Relaxed structures: amorphous SiO2/HfO2 with an oxide layer of 50% Ga and 50% P

Each slab has the added oxide between SiO2 below and HfO2 above. Learned potentials melted, quenched and relaxed it. DFT then relaxed only its middle, for up to 12 steps.

A slab (Ga4Hf24O112P4Si24), relaxed in r2SCAN:
168
Lattice="10.5 0 0 0 10.5 0 0 0 30" pbc="T T F"
O 3.78 10.468 5.376
O 1.109 0.936 5.455
O 6.567 9.819 5.635
O 9.047 0.356 5.665
O 8.426 7.992 5.793
Si 2.573 0.771 6.136
Si 8.095 9.594 6.167
Si 10.237 1.318 6.29
O 10.096 2.97 6.3
O 6.473 6.124 6.292
Si 5.128 10.182 6.3
O 3.135 2.263 6.474
O 8.878 5.301 6.539
Si 7.968 6.648 6.649
O 5.051 3.951 6.819
O 5.435 1.147 6.982
O 4.681 8.892 7.185
Si 4.541 2.48 7.27
Si 9.962 4.317 7.262
Si 5.628 5.337 7.442
O 0.673 5.413 7.542
O 2.347 10.496 7.571
O 10.433 0.871 7.844
O 8.275 9.634 7.78
O 4.578 6.407 8.05
O 2.32 7.533 7.96
O 7.896 7.128 8.218
Si 3.906 7.888 8.199
Si 0.96 6.769 8.435
O 10.276 7.886 8.423
O 6.603 4.826 8.641
Si 1.273 0.52 8.675
O 9.624 3.639 8.709
Si 8.754 8.41 8.732
O 4.354 2.448 8.877
O 1.871 1.825 9.438
O 3.94 8.232 9.773
O 0.949 9.939 9.842
O 1.19 6.343 9.938
Si 3.225 2.509 10.017
Si 6.909 5.085 10.246
O 8.354 8.827 10.189
Si 9.631 3.908 10.326
O 2.918 4.08 10.284
O 8.517 5.075 10.521
Si 1.895 5.202 10.825
O 9.092 2.505 10.909
O 6.386 6.474 10.942
O 6.217 3.9 11.118
O 0.518 4.321 11.126
Si 3.476 7.78 11.268
O 3.759 1.751 11.364
Si 1.02 9.608 11.44
O 2.945 6.237 11.617
Si 8.707 9.097 11.724
O 2.339 8.779 11.788
O 10.263 8.681 11.92
O 8.669 0.15 12.046
O 4.796 8.149 12.126
O 1.079 0.497 12.233
Si 8.71 1.733 12.276
Si 6.218 7.394 12.275
O 7.563 8.286 12.528
O 7.184 2.022 12.702
Si 6.36 3.419 12.675
Si 3.69 2.123 12.956
O 2.169 2.662 13.18
O 9.894 2.146 13.322
O 4.85 3.197 13.26
Si 0.922 1.595 13.412
O 7.255 4.379 13.562
O 5.965 6.718 13.729
O 3.961 0.847 13.998
Ga 7.236 5.733 14.709
O 1.214 1.004 14.849
O 4.616 9.175 14.993
P 4.429 0.148 15.331
Hf 4.468 7.121 15.445
O 8.83 5.883 15.477
O 3.268 5.451 15.595
O 5.71 0.822 15.838
O 6.089 6.257 16.125
O 0.962 4.78 16.322
O 3.398 0.317 16.474
Hf 1.62 1.388 16.72
O 2.739 3.18 16.673
P 2.46 4.697 16.685
O 10.154 1.888 16.855
O 6.085 3.662 16.898
O 0.736 9.934 16.99
Hf 9.802 5.556 17.094
O 0.473 7.425 17.14
O 3.924 7.548 17.183
Ga 6.003 1.948 17.291
Ga 6.437 5.239 17.625
O 7.783 1.456 17.75
O 8.957 3.75 17.84
P 0.794 8.72 17.842
P 9.095 2.248 17.87
O 2.678 5.352 18.068
O 7.958 6.202 18.108
O 2.132 8.786 18.711
O 1.937 1.307 18.791
O 5.05 1.468 18.869
O 5.258 5.742 18.972
Hf 3.64 7.006 19.074
O 10.277 8.794 19.073
O 10.251 5.758 19.163
O 9.612 1.658 19.271
O 4.676 8.894 19.285
Hf 3.517 0.102 19.408
O 7.768 9.021 19.466
Hf 8.749 7.218 19.623
Ga 8.654 0.102 19.949
O 7.022 3.635 20.202
O 1.935 3.546 20.393
O 2.046 6.946 20.507
Hf 0.856 1.924 20.625
Hf 5.921 2.055 20.69
Hf 0.835 5.142 20.712
Hf 6.077 8.873 20.726
Hf 5.984 5.238 20.788
O 7.228 6.938 20.837
Hf 1.025 8.741 20.821
O 7.133 0.433 20.869
O 2.079 10.477 20.883
O 4.659 0.173 21.146
O 4.715 7.111 21.139
O 10.079 3.563 21.228
O 10.016 7.247 21.25
O 10.027 10.469 21.171
O 4.714 3.645 21.266
O 0.658 1.86 22.839
O 5.911 1.861 22.845
O 0.661 5.357 22.837
O 5.91 5.362 22.846
O 0.66 8.858 22.839
O 5.913 8.858 22.843
O 3.385 1.863 23.041
O 8.631 1.862 23.033
O 3.383 5.364 23.04
O 8.633 5.364 23.032
O 3.383 8.865 23.041
O 8.635 8.862 23.033
Hf 4.499 0.113 23.332
Hf 9.748 0.113 23.321
Hf 4.499 3.615 23.33
Hf 9.748 3.612 23.319
Hf 4.497 7.115 23.331
Hf 9.749 7.113 23.32
Hf 1.912 1.862 24.425
Hf 7.165 1.86 24.427
Hf 1.911 5.36 24.425
Hf 7.166 5.363 24.427
Hf 1.91 8.861 24.427
Hf 7.167 8.859 24.427
O 0.619 0.112 24.794
O 5.873 0.111 24.802
O 8.314 0.111 24.848
O 0.618 3.613 24.793
O 5.871 3.615 24.802
O 8.312 3.613 24.845
O 0.618 7.112 24.794
O 5.871 7.117 24.801
O 8.314 7.111 24.85
O 3.059 0.113 24.856
O 3.059 3.613 24.853
O 3.057 7.113 24.854

A slab (Ga4Hf24O112P4Si24), relaxed in r2SCAN:
168
Lattice="10.5 0 0 0 10.5 0 0 0 30" pbc="T T F"
O 0.8 4.905 5.493
O 2.121 7.28 5.476
O 0.813 2.128 5.838
O 10.127 7.461 5.848
O 3.674 9.359 5.782
O 4.831 1.484 5.886
O 3.021 3.514 5.953
Si 0.868 6.426 6.06
O 6.137 9.443 6.117
Si 1.425 3.586 6.241
O 0.05 10.174 6.251
Si 3.241 7.932 6.448
Si 4.831 10.38 6.36
Si 4.372 2.923 6.642
O 5.405 4.219 6.626
O 4.287 6.705 6.633
Si 9.913 8.779 6.801
O 6.742 6.724 6.869
Si 0.687 0.964 6.988
O 8.355 8.876 7.031
Si 6.857 8.357 7.113
Si 5.452 5.758 7.24
O 2.126 0.716 7.73
O 1.055 6.288 7.679
O 1.073 3.748 7.816
O 2.691 8.242 7.966
O 4.603 10.493 7.953
O 10.264 1.556 8.211
O 4.023 2.496 8.185
O 0.096 8.623 8.263
Si 3.498 0.993 8.583
Si 1.317 7.613 8.569
O 6.269 8.581 8.599
O 5.309 5.519 8.846
Si 0.381 2.865 8.971
O 1.173 6.854 10.009
O 3.213 0.935 10.142
O 0.229 3.895 10.13
Si 6.661 8.543 10.182
Si 5.493 5.853 10.424
O 8.147 8.086 10.568
O 5.557 7.445 10.737
O 6.497 10.075 10.726
O 6.91 5.151 10.79
Si 0.544 5.538 10.782
O 4.224 5.189 11.16
O 9.527 5.794 11.156
O 0.931 1.323 11.266
O 8.841 0.852 11.525
Si 2.561 1.453 11.546
O 2.995 2.966 11.844
O 1.639 5.162 11.857
Si 8.092 5.397 11.867
Si 7.378 0.164 11.975
Si 3.123 4.565 12.168
Si 10.188 1.151 12.369
Ga 8.582 8.058 12.409
O 8.295 3.938 12.545
O 6.484 1.348 12.588
O 2.98 0.448 12.707
O 7.754 6.517 12.929
O 10.331 8.096 12.928
O 7.702 9.523 13.043
O 10.221 2.6 13.129
O 10.482 0.117 13.549
O 3.451 5 13.667
O 5.6 3.384 13.814
P 9.095 3.458 13.816
Si 6.512 2.085 14.025
Si 0.281 9.092 14.103
Si 3.002 10.322 14.2
O 8.092 2.427 14.425
O 1.901 9.167 14.357
O 4.443 9.674 14.483
O 9.616 4.487 14.705
Hf 4.967 4.947 14.937
O 6.146 1.011 15.183
O 2.779 1.132 15.195
O 6.053 6.599 15.253
O 10.1 8.75 15.529
Si 5.454 10.143 15.676
O 1.909 3.326 15.901
O 6.582 8.935 15.921
O 6.105 3.724 16.166
P 2.245 1.921 16.431
O 3.807 5.461 16.5
P 6.397 7.487 16.457
Ga 2.064 4.969 16.696
O 0.986 1.223 16.933
O 0.849 6.281 17.03
O 4.626 10.3 17.012
O 7.688 7.002 17.132
Ga 10.369 7.944 17.081
O 5.28 7.474 17.504
O 3.252 2.019 17.574
P 6.199 3.381 17.613
O 6.203 1.905 18.009
O 7.455 3.982 18.264
O 5.018 4.022 18.375
O 10.265 9.441 18.389
O 2.448 4.682 18.643
Hf 4.283 6.092 18.698
O 9.764 7.169 18.718
Hf 4.479 0.665 18.806
O 2.569 7.264 18.835
Hf 0.745 0.641 18.889
Hf 8.113 5.926 18.945
O 2.633 10.223 18.936
O 9.813 4.655 18.951
O 6.332 10.151 19.043
O 9.366 1.505 19.073
Hf 0.928 6.043 19.265
Ga 7.673 0.875 19.493
O 6.173 5.862 19.462
O 1.044 2.337 20.044
O 4.381 2.299 20.162
O 4.495 7.615 20.23
Hf 9.541 3.233 20.298
Hf 2.719 3.455 20.326
Hf 6.099 3.885 20.326
O 7.906 7.592 20.255
Hf 2.7 8.714 20.304
Hf 9.715 8.672 20.3
Hf 6.177 8.664 20.403
O 7.54 2.396 20.514
O 0.886 7.551 20.667
O 8.011 4.805 20.794
O 4.245 4.877 20.757
O 0.786 10.114 20.76
O 4.423 10.052 20.764
O 8.098 10.066 20.815
O 1.033 4.784 20.857
O 2.666 3.666 22.426
O 6.164 3.668 22.428
O 9.665 3.663 22.43
O 2.666 8.914 22.442
O 6.164 8.916 22.442
O 9.665 8.912 22.441
O 2.666 0.94 22.629
O 6.169 0.941 22.632
O 9.666 0.935 22.634
O 2.665 6.192 22.627
O 6.171 6.192 22.632
O 9.668 6.19 22.628
Hf 0.916 5.078 22.912
Hf 4.417 5.08 22.912
Hf 7.918 5.078 22.915
Hf 0.917 10.326 22.925
Hf 4.416 10.328 22.925
Hf 7.915 10.326 22.927
Hf 2.667 2.417 24.011
Hf 6.167 2.416 24.013
Hf 9.667 2.412 24.014
Hf 2.667 7.659 24.021
Hf 6.168 7.661 24.023
Hf 9.668 7.659 24.021
O 0.917 1.268 24.444
O 4.417 1.269 24.442
O 7.917 1.267 24.447
O 0.919 3.707 24.383
O 4.413 3.708 24.383
O 7.912 3.705 24.385
O 0.916 6.512 24.443
O 4.417 6.513 24.441
O 7.922 6.512 24.446
O 0.917 8.954 24.397
O 4.415 8.954 24.397
O 7.912 8.952 24.399

A slab (Ga4Hf24O112P4Si24), relaxed in r2SCAN:
168
Lattice="10.5 0 0 0 10.5 0 0 0 29" pbc="T T F"
O 8.537 1.519 5.051
O 7.627 9.33 5.088
O 7.318 6.586 5.153
O 8.149 4.062 5.326
O 9.685 7.836 5.283
O 0.241 3.421 5.394
O 1.026 5.926 5.557
Si 9.214 2.897 5.71
O 5.529 4.662 5.698
Si 8.112 7.9 5.718
Si 7.677 0.293 5.782
O 2.837 4.144 5.945
Si 7.079 5.138 5.888
Si 0.442 7.311 6.136
O 6.146 0.677 6.215
Si 1.261 4.443 6.195
O 1.574 8.473 6.402
Si 4.309 4.074 6.624
O 4.557 2.524 6.936
O 8.451 0.153 7.2
O 9.367 2.627 7.308
O 7.882 7.853 7.339
Si 5.653 1.527 7.535
O 7.405 5.312 7.479
O 10.353 6.924 7.587
O 3.285 7.091 7.7
O 0.984 4.418 7.815
Si 2.449 8.462 7.785
Si 8.473 1.536 8.068
O 7.002 2.208 8.138
O 4.376 4.827 8.058
O 3.362 9.729 8.133
Si 7.291 6.694 8.328
O 5.745 7.101 8.476
Si 4.351 6.326 8.634
O 5.271 0.639 8.809
Si 0.11 7.585 9.088
O 1.503 8.392 9.075
Si 0.602 4.638 9.397
O 9.068 0.993 9.467
Si 4.117 10.27 9.48
O 7.937 6.47 9.745
O 9.658 8.782 9.69
O 0.393 6.2 9.876
O 3.86 6.231 10.149
O 1.892 4.018 10.16
O 9.789 3.978 10.199
O 3.156 0.76 10.286
Si 9.697 10.3 10.359
O 4.769 9.18 10.522
O 0.651 0.334 10.824
Si 7.361 6.35 11.263
Si 2.078 0.737 11.488
O 6.013 5.403 11.458
Si 4.404 5.816 11.612
O 6.852 7.845 11.647
O 8.796 10.205 11.706
Si 2.018 3.85 11.772
Si 9.571 4.407 11.789
O 8.716 5.802 11.943
Si 5.364 8.481 11.864
O 2.113 2.259 12.126
O 3.378 4.693 12.209
O 0.603 4.43 12.4
O 4.428 7.256 12.396
O 2.525 10.118 12.546
O 8.605 3.423 12.691
O 5.554 9.584 13.059
Si 9.252 9.944 13.225
O 10.409 8.881 13.402
O 9.735 0.907 13.836
Ga 1.675 9.108 13.767
O 7.902 9.451 14.012
Si 7.984 3.688 14.183
O 2.202 7.359 14.281
P 6.439 9.868 14.321
O 6.418 0.863 14.542
O 8.338 5.288 14.502
O 6.46 3.425 14.558
P 9.945 1.644 15.193
O 0.829 2.286 15.226
O 8.953 2.83 15.203
O 1.738 10.305 15.226
Ga 5.301 2.197 15.323
O 3.737 3.239 15.531
O 5.997 9.039 15.482
O 6.486 6.474 15.684
Ga 2.511 1.703 15.77
P 7.927 6.007 15.826
P 2.401 6.97 15.76
O 4.172 0.841 16.107
O 2.54 5.506 16.136
O 8.836 7.196 16.149
O 3.669 7.72 16.226
O 9.579 0.71 16.323
O 1.204 7.572 16.542
Ga 1.3 9.404 16.7
O 8.035 4.917 16.886
Hf 5.483 7.724 16.976
Hf 3.637 4.177 17.428
O 2.481 2.264 17.667
O 4.853 5.823 17.885
O 2.545 9.815 17.946
O 5.064 2.66 17.977
O -0.001 9.449 18.024
O 5.263 9.532 18.017
O 7.868 2.45 18.09
Hf 9.159 7.782 18.142
Hf 3.939 0.731 18.224
O 10.37 2.538 18.178
O 10.134 5.933 18.237
Hf 9.091 4.128 18.43
O 7.182 7.172 18.397
O 8.04 9.506 18.354
Hf 9.058 0.807 18.464
O 2.273 4.462 18.994
Hf 1.322 2.555 19.523
Hf 6.415 2.601 19.554
Hf 6.027 5.922 19.612
O 2.168 7.706 19.642
Hf 6.435 9.608 19.63
O 7.537 4.454 19.656
Hf 1.093 6.074 19.65
Hf 1.375 9.55 19.663
O 2.469 0.868 19.845
O 7.592 0.852 19.924
O 10.394 0.722 20.029
O 5.123 0.772 19.957
O 10.096 7.769 20.044
O 5.031 4.209 20.118
O 10.409 4.208 20.131
O 5.34 7.794 20.131
O 1.005 2.511 21.739
O 6.253 2.516 21.718
O 1.004 6.016 21.742
O 6.251 6.02 21.721
O 1.005 9.518 21.741
O 6.25 9.527 21.717
O 3.724 2.518 21.922
O 8.978 2.513 21.927
O 3.721 6.02 21.919
O 8.978 6.017 21.929
O 3.721 9.52 21.92
O 8.977 9.516 21.924
Hf 4.84 0.769 22.201
Hf 10.095 0.765 22.221
Hf 4.839 4.27 22.202
Hf 10.093 4.265 22.224
Hf 4.838 7.771 22.2
Hf 10.094 7.768 22.224
Hf 2.26 2.516 23.321
Hf 7.501 2.514 23.307
Hf 2.26 6.017 23.322
Hf 7.501 6.018 23.308
Hf 2.26 9.517 23.322
Hf 7.501 9.518 23.306
O 0.965 0.769 23.698
O 3.409 0.766 23.739
O 6.208 0.774 23.678
O 8.65 0.764 23.74
O 0.963 4.267 23.698
O 3.407 4.269 23.736
O 6.207 4.271 23.675
O 8.647 4.264 23.739
O 0.964 7.769 23.698
O 3.408 7.767 23.738
O 6.208 7.777 23.671
O 8.648 7.768 23.741

A slab (Ga4Hf24O112P4Si24), relaxed in r2SCAN:
168
Lattice="10.5 0 0 0 10.5 0 0 0 29" pbc="T T F"
O 0.289 7.352 5.035
O 8.168 8.371 5.034
O 7.539 0.433 5.194
O 8.546 5.795 5.243
O 2.95 8.216 5.24
O 5.524 9.154 5.165
O 7.878 3.098 5.569
Si 9.219 7.242 5.568
Si 7.068 9.426 5.635
O 3.415 0.221 5.896
O 10.325 4.081 5.94
Si 4.06 9.236 5.895
O 9.895 1.526 5.962
Si 1.636 7.568 5.962
Si 8.265 1.59 6.071
O 1.94 2.366 6.089
Si 8.732 4.411 6.062
Si 0.412 2.685 6.505
O 2.099 6.208 6.734
Si 2.875 1.327 6.94
O 9.375 7.399 7.186
O 1.203 8.597 7.151
O 7.112 9.356 7.267
O 4.313 8.902 7.446
O 7.849 1.303 7.649
O 4.19 2.051 7.585
O 8.316 4.594 7.606
Si 10.303 8.498 7.949
O 9.588 9.929 7.899
O 1.874 0.763 8.13
O 0.317 2.795 8.134
O 5.764 4.244 8.135
O 3.12 4.274 8.16
Si 2.657 5.803 8.209
Si 8.041 10.284 8.235
Si 4.426 3.384 8.488
O 3.954 6.67 8.665
Si 7.248 4.41 8.801
Si 4.272 8.225 8.911
Si 0.961 1.689 9.115
O 1.518 5.989 9.338
O 10.418 8.07 9.482
O 5.633 8.532 9.717
O 7.541 3.135 9.792
O 7.46 5.703 9.777
O 7.607 10.189 9.775
O 3.106 8.72 9.916
O 10.3 1 10.032
O 4.56 3.059 10.054
O 2.001 2.281 10.206
Si 0.553 6.836 10.298
O 5.173 0.553 10.469
Si 6.217 9.804 10.539
O 9.936 5.84 10.866
Si 4.886 1.978 11.196
Si 8.329 5.788 11.159
Si 7.598 2.999 11.416
Si 2.513 8.865 11.404
O 2.007 10.388 11.389
O 1.346 7.627 11.511
Si 9.995 1.084 11.634
Si 2.146 1.482 11.619
O 8.651 1.888 11.893
O 6.174 2.5 12.008
O 8.033 4.433 12.012
O 7.979 7.061 12.031
O 6.466 9.494 12.086
O 3.601 1.859 12.204
O 9.794 10.055 12.206
O 0.755 1.804 12.4
O 5.432 6.59 12.829
O 3.23 8.567 12.809
O 2.947 5.861 12.966
Hf 6.88 8.03 13.294
P 4.335 5.883 13.607
Ga 1.972 7.416 13.587
P 9.895 9.554 13.69
O 0.667 8.767 13.89
O 4.794 4.463 13.996
O 8.674 8.723 14.027
O 9.847 0.343 14.531
O 4.143 6.676 14.938
O 5.151 9.876 14.92
O 1.542 6.687 15.277
O 6.632 7.771 15.349
O 0.801 2.404 15.645
Ga 4.516 3.993 15.737
O 4.119 2.156 15.905
O 7.08 2.295 16.041
Hf 4.655 8.279 16.008
O 2.773 4.598 16.121
Hf 5.824 0.752 16.202
Ga 9.491 0.369 16.315
Ga 2.379 2.145 16.466
P 1.938 5.856 16.486
O 2.769 9.075 16.455
O 7.829 10.143 16.603
O 8.57 4.354 16.75
O 5.787 4.376 16.948
O 0.401 9.809 16.886
Hf 10.392 3.474 17.024
Si 7.19 3.575 17.043
O 0.609 5.382 17.117
Hf 7.443 8.223 17.164
O 5.515 9.545 17.38
P 1.802 9.704 17.442
O 9.476 1.668 17.623
O 2.68 6.637 17.593
O 5.691 7.076 17.571
O 2.413 0.624 17.759
O 8.952 7.142 17.776
O 1.673 2.987 18.053
O 5.495 1.295 18.163
O 7.279 3.219 18.695
O 1.718 8.984 18.79
O 9.81 3.859 19.133
Hf 9.37 5.866 19.163
O 7.004 8.598 19.273
Hf 5.597 10.031 19.337
Hf 5.758 6.942 19.526
Hf 2.371 1.935 19.569
Hf 9.112 2.027 19.566
O 3.847 3.317 19.588
Hf 2.479 7.279 19.571
O 4.29 8.512 19.616
Hf 5.597 2.571 19.662
O 7.517 5.919 20.033
O 0.645 6.325 19.988
O 4.094 0.809 20.143
O 7.347 0.943 20.082
O 0.454 1.21 20.058
O 4.01 6.04 20.092
O 2.263 2.129 21.723
O 5.759 2.125 21.721
O 9.262 2.123 21.721
O 2.255 7.377 21.717
O 5.762 7.374 21.719
O 9.264 7.374 21.719
O 5.762 4.849 21.913
O 9.262 4.846 21.908
O 2.261 4.85 21.912
O 2.262 10.102 21.913
O 5.761 10.098 21.911
O 9.262 10.098 21.91
Hf 0.513 0.718 22.204
Hf 4.012 0.719 22.205
Hf 7.512 0.716 22.203
Hf 0.511 5.968 22.201
Hf 4.011 5.966 22.2
Hf 7.513 5.965 22.201
Hf 2.261 3.383 23.305
Hf 5.761 3.381 23.304
Hf 9.262 3.381 23.303
Hf 2.26 8.631 23.301
Hf 5.761 8.631 23.301
Hf 9.262 8.63 23.302
O 0.512 2.091 23.676
O 4.012 2.091 23.678
O 7.511 2.09 23.673
O 0.509 4.532 23.73
O 4.011 4.533 23.73
O 7.513 4.532 23.731
O 0.511 7.339 23.675
O 4.008 7.341 23.668
O 7.513 7.34 23.671
O 0.51 9.782 23.731
O 4.012 9.781 23.73
O 7.511 9.781 23.73

A slab (Ga4Hf24O112P4Si24), relaxed in r2SCAN:
168
Lattice="10.5 0 0 0 10.5 0 0 0 30" pbc="T T F"
O 8.62 4.161 5.473
O 0.747 5.16 5.631
O 5.714 4.137 5.665
O 2.702 7.331 5.758
O 5.277 7.773 5.945
O 3.892 2.138 6.093
Si 7.195 4.681 6.143
O 7.341 6.293 6.082
Si 10.064 4.243 6.293
Si 2.022 5.938 6.348
O 3.81 9.864 6.27
O 3.202 4.806 6.381
Si 4.367 3.67 6.516
Si 3.845 8.242 6.513
O 0.061 2.708 6.642
O 7.486 8.92 6.731
Si 6.628 7.547 6.799
O 9.301 0.423 6.911
Si 3.911 0.792 7.051
O 9.757 8.275 7.644
Si 8.727 9.537 7.562
O 7.202 4.192 7.681
O 9.688 4.899 7.744
O 1.394 6.51 7.73
Si 9.943 1.676 7.766
O 5.21 1.019 8.047
O 2.667 0.768 8.062
O 4.679 3.568 8.105
O 3.847 7.892 8.117
O 6.277 7.185 8.366
Si 0.535 7.675 8.451
Si 8.517 4.153 8.601
O 8.979 2.593 8.717
O 1.433 8.998 8.695
O 0.371 0.977 8.897
Si 5.148 2.332 9.034
O 8.257 10.079 9.013
Si 1.675 0.043 9.098
Si 4.896 7.31 9.223
O 6.537 2.616 9.822
O 8.282 4.99 9.907
O 4.258 5.959 9.899
O 0.006 7.146 9.891
O 4.042 2.2 10.198
O 5.007 8.355 10.456
O 2.235 0.04 10.587
Si 8.318 9.953 10.649
O 7.707 8.5 11.019
O 1.837 5.807 11.16
O 7.559 0.739 11.312
Si 6.999 2.257 11.348
Si 3.442 5.69 11.301
Si 0.438 6.592 11.346
O 9.77 9.951 11.421
Si 8.368 4.942 11.501
Si 4.137 2.647 11.754
O 8.055 3.386 11.901
O 3.785 4.222 11.886
O 9.853 5.493 11.882
O 7.218 5.986 11.986
Si 4.655 8.265 12.048
Si 2.658 0.143 12.132
O 5.66 2.365 12.27
O 3.853 6.882 12.322
Si 7.403 7.577 12.328
O 0.572 7.854 12.398
O 3.834 9.58 12.446
O 3.106 1.653 12.491
Si 0.042 9.381 12.731
O 6.014 8.166 12.924
O 1.369 10.262 13.014
O 8.655 7.666 13.293
O 9.781 9.764 14.181
O 9.161 5.211 14.651
O 3.071 3.104 14.785
Ga 9.361 7.088 14.849
O 4.291 0.462 14.925
O 7.764 0.336 15.222
O 0.641 3.647 15.208
O 2.329 5.518 15.321
O 3.688 8.431 15.527
P 8.886 9.815 15.466
P 2.164 4.051 15.553
P 9.675 4.162 15.622
O 0.445 7.39 15.632
O 8.822 2.919 15.669
O 8.355 8.413 15.776
P 4.152 9.823 15.937
O 5.818 2.55 16.234
Ga 7.462 1.81 16.302
Hf 4.019 2.006 16.331
Hf 2.171 7.356 16.472
O 9.749 10.315 16.642
O 5.461 9.835 16.75
O 2.942 10.43 16.778
O 2.507 3.583 17.007
O 9.823 4.835 16.971
O 3.07 6.204 17.76
O 7.642 1.193 18.08
O 1.553 8.381 18.292
O 4.241 1.266 18.38
Ga 9.283 0.041 18.45
O 7.592 3.812 18.718
O 0.65 0.413 18.815
O 0.739 3.344 18.835
O 4.302 9.028 18.835
O 7.838 9.26 18.768
Hf 2.543 10.186 18.842
Hf 5.992 10.201 18.753
O 4.404 3.974 18.872
Hf 9.542 4.656 18.954
Hf 2.398 4.77 18.956
Ga 6.06 4.743 19.25
O 0.621 5.883 19.223
O 8.536 6.24 19.458
O 5.914 6.489 19.696
Hf 0.995 7.607 20.131
O 9.263 1.037 20.153
O 6.016 1.103 20.232
Hf 0.68 1.976 20.234
Hf 7.689 2.281 20.15
Hf 4.253 2.358 20.179
Hf 4.302 7.591 20.23
Hf 7.824 7.83 20.206
O 2.579 1.104 20.326
O 2.757 6.345 20.372
O 9.692 8.553 20.641
O 9.458 3.536 20.688
O 2.579 3.586 20.692
O 2.517 8.928 20.67
O 6.039 8.891 20.668
O 6.052 3.607 20.762
O 0.806 2.404 22.331
O 4.305 2.409 22.329
O 7.813 2.404 22.331
O 0.81 7.653 22.339
O 4.308 7.658 22.337
O 7.817 7.653 22.34
O 0.808 4.932 22.532
O 4.309 4.936 22.524
O 7.81 4.932 22.529
O 0.805 10.181 22.534
O 4.307 10.183 22.529
O 7.81 10.18 22.533
Hf 2.559 3.821 22.813
Hf 6.058 3.822 22.812
Hf 9.559 3.819 22.817
Hf 2.556 9.07 22.822
Hf 6.057 9.07 22.821
Hf 9.559 9.067 22.825
Hf 0.806 1.159 23.919
Hf 4.306 1.159 23.913
Hf 7.807 1.156 23.917
Hf 0.809 6.404 23.924
Hf 4.311 6.405 23.919
Hf 7.812 6.403 23.922
O 2.557 0.013 24.344
O 6.055 0.013 24.341
O 9.555 0.011 24.347
O 2.556 2.454 24.288
O 6.055 2.453 24.283
O 9.557 2.452 24.293
O 2.562 5.259 24.341
O 6.059 5.259 24.34
O 9.558 5.257 24.345
O 2.558 7.702 24.295
O 6.06 7.701 24.293
O 9.562 7.7 24.302
